Relaxed crystal structures

TlCu3O2 (P-3m1), relaxed in r2SCAN:
{"group": "P-3m1", "cell": {"a": 5.36, "c": 3.896}, "sites": [["Tl", "1a", 0, 0, 0], ["Cu", "3f", 0.5, 0, 0.5], ["O", "2d", "1/3", "2/3", 0.2492]]}

TlHgO2 (C2), relaxed in r2SCAN:
{"group": "C2", "cell": {"a": 6.203, "b": 3.641, "c": 11.953, "beta": 84.02}, "sites": [["Tl", "4c", 0.6646, 0, 0.1234], ["Hg", "4c", 0.4008, 0.3418, 0.3748], ["O", "2a", 0, 0.0536, 0], ["O", "4c", 0.3249, 0.0418, 0.2388], ["O", "2b", 0, 0.1686, 0.5]]}

Li2TlCuO3 (P3m1), relaxed in r2SCAN:
{"group": "P3m1", "cell": {"a": 3.376, "c": 8.866}, "sites": [["O", "1a", 0, 0, 0], ["Li", "1b", "1/3", "2/3", 0.004], ["Li", "1a", 0, 0, 0.2019], ["O", "1b", "1/3", "2/3", 0.3101], ["Tl", "1c", "2/3", "1/3", 0.4629], ["O", "1a", 0, 0, 0.5912], ["Cu", "1a", 0, 0, 0.798]]}

CuTi2O5 (C2/m), relaxed in r2SCAN:
{"group": "I2/m", "cell": {"a": 3.15, "b": 3.801, "c": 15.117, "beta": 96.71}, "sites": [["Cu", "2a", 0, 0, 0], ["Ti", "4i", 0.9174, 0, 0.6264], ["O", "2b", 0, 0.5, 0], ["O", "4i", 0.446, 0, 0.0975], ["O", "4i", 0.4667, 0, 0.6878]]}

TiO2 (Pmmn), no spin, relaxed in r2SCAN:
{"group": "Pmmn", "origin": 1, "cell": {"a": 3.023, "b": 3.718, "c": 6.15}, "sites": [["Ti", "2a", 0, 0, 0.1806], ["O", "2b", 0, 0.5, 0.0809], ["O", "2b", 0, 0.5, 0.6545]]}

Tl4PbO3 (P3m1), relaxed in r2SCAN:
{"group": "P3m1", "cell": {"a": 3.554, "c": 16.918}, "sites": [["Pb", "1a", 0, 0, 0], ["O", "1b", "1/3", "2/3", 0.0585], ["Tl", "1c", "2/3", "1/3", 0.2316], ["O", "1a", 0, 0, 0.3242], ["Tl", "1b", "1/3", "2/3", 0.4097], ["Tl", "1c", "2/3", "1/3", 0.6135], ["O", "1a", 0, 0, 0.7054], ["Tl", "1b", "1/3", "2/3", 0.7914]]}

Tl4CdO3 (P3m1), relaxed in r2SCAN:
{"group": "P3m1", "cell": {"a": 3.613, "c": 16.014}, "sites": [["Cd", "1a", 0, 0, 0], ["O", "1b", "1/3", "2/3", -0.0006], ["Tl", "1a", 0, 0, 0.2059], ["O", "1c", "2/3", "1/3", 0.2983], ["Tl", "1b", "1/3", "2/3", 0.3911], ["Tl", "1c", "2/3", "1/3", 0.6093], ["O", "1b", "1/3", "2/3", 0.7019], ["Tl", "1a", 0, 0, 0.7945]]}

Tl4PbO3 (R3m), relaxed in r2SCAN:
{"group": "R3m", "cell": {"a": 3.565, "c": 50.17}, "sites": [["Pb", "3a", 0, 0, 0], ["O", "3a", 0, 0, 0.3529], ["Tl", "3a", 0, 0, 0.7439], ["O", "3a", 0, 0, 0.1086], ["Tl", "3a", 0, 0, 0.4705], ["Tl", "3a", 0, 0, 0.8721], ["O", "3a", 0, 0, 0.2365], ["Tl", "3a", 0, 0, 0.5985]]}

Tl4PbO3 (R3m), relaxed in r2SCAN:
{"group": "R3m", "cell": {"a": 3.56, "c": 51.307}, "sites": [["Pb", "3a", 0, 0, 0], ["O", "3a", 0, 0, 0.6858], ["Tl", "3a", 0, 0, 0.7485], ["O", "3a", 0, 0, 0.4457], ["Tl", "3a", 0, 0, 0.1405], ["Tl", "3a", 0, 0, 0.8744], ["O", "3a", 0, 0, 0.5714], ["Tl", "3a", 0, 0, 0.2663]]}

Tl4PbO3 (P3m1), relaxed in r2SCAN:
{"group": "P3m1", "cell": {"a": 3.566, "c": 16.691}, "sites": [["Pb", "1a", 0, 0, 0], ["O", "1b", "1/3", "2/3", 0.0585], ["Tl", "1a", 0, 0, 0.2288], ["O", "1b", "1/3", "2/3", 0.3225], ["Tl", "1c", "2/3", "1/3", 0.4088], ["Tl", "1a", 0, 0, 0.6146], ["O", "1b", "1/3", "2/3", 0.7078], ["Tl", "1c", "2/3", "1/3", 0.7943]]}

Tl4PbO3 (P3m1), relaxed in HSE06:
{"group": "P3m1", "cell": {"a": 3.571, "c": 17.073}, "sites": [["Pb", "1a", 0, 0, 0], ["O", "1b", "1/3", "2/3", 0.0547], ["Tl", "1a", 0, 0, 0.2383], ["O", "1b", "1/3", "2/3", 0.3295], ["Tl", "1c", "2/3", "1/3", 0.414], ["Tl", "1a", 0, 0, 0.6216], ["O", "1b", "1/3", "2/3", 0.7124], ["Tl", "1c", "2/3", "1/3", 0.7969]]}
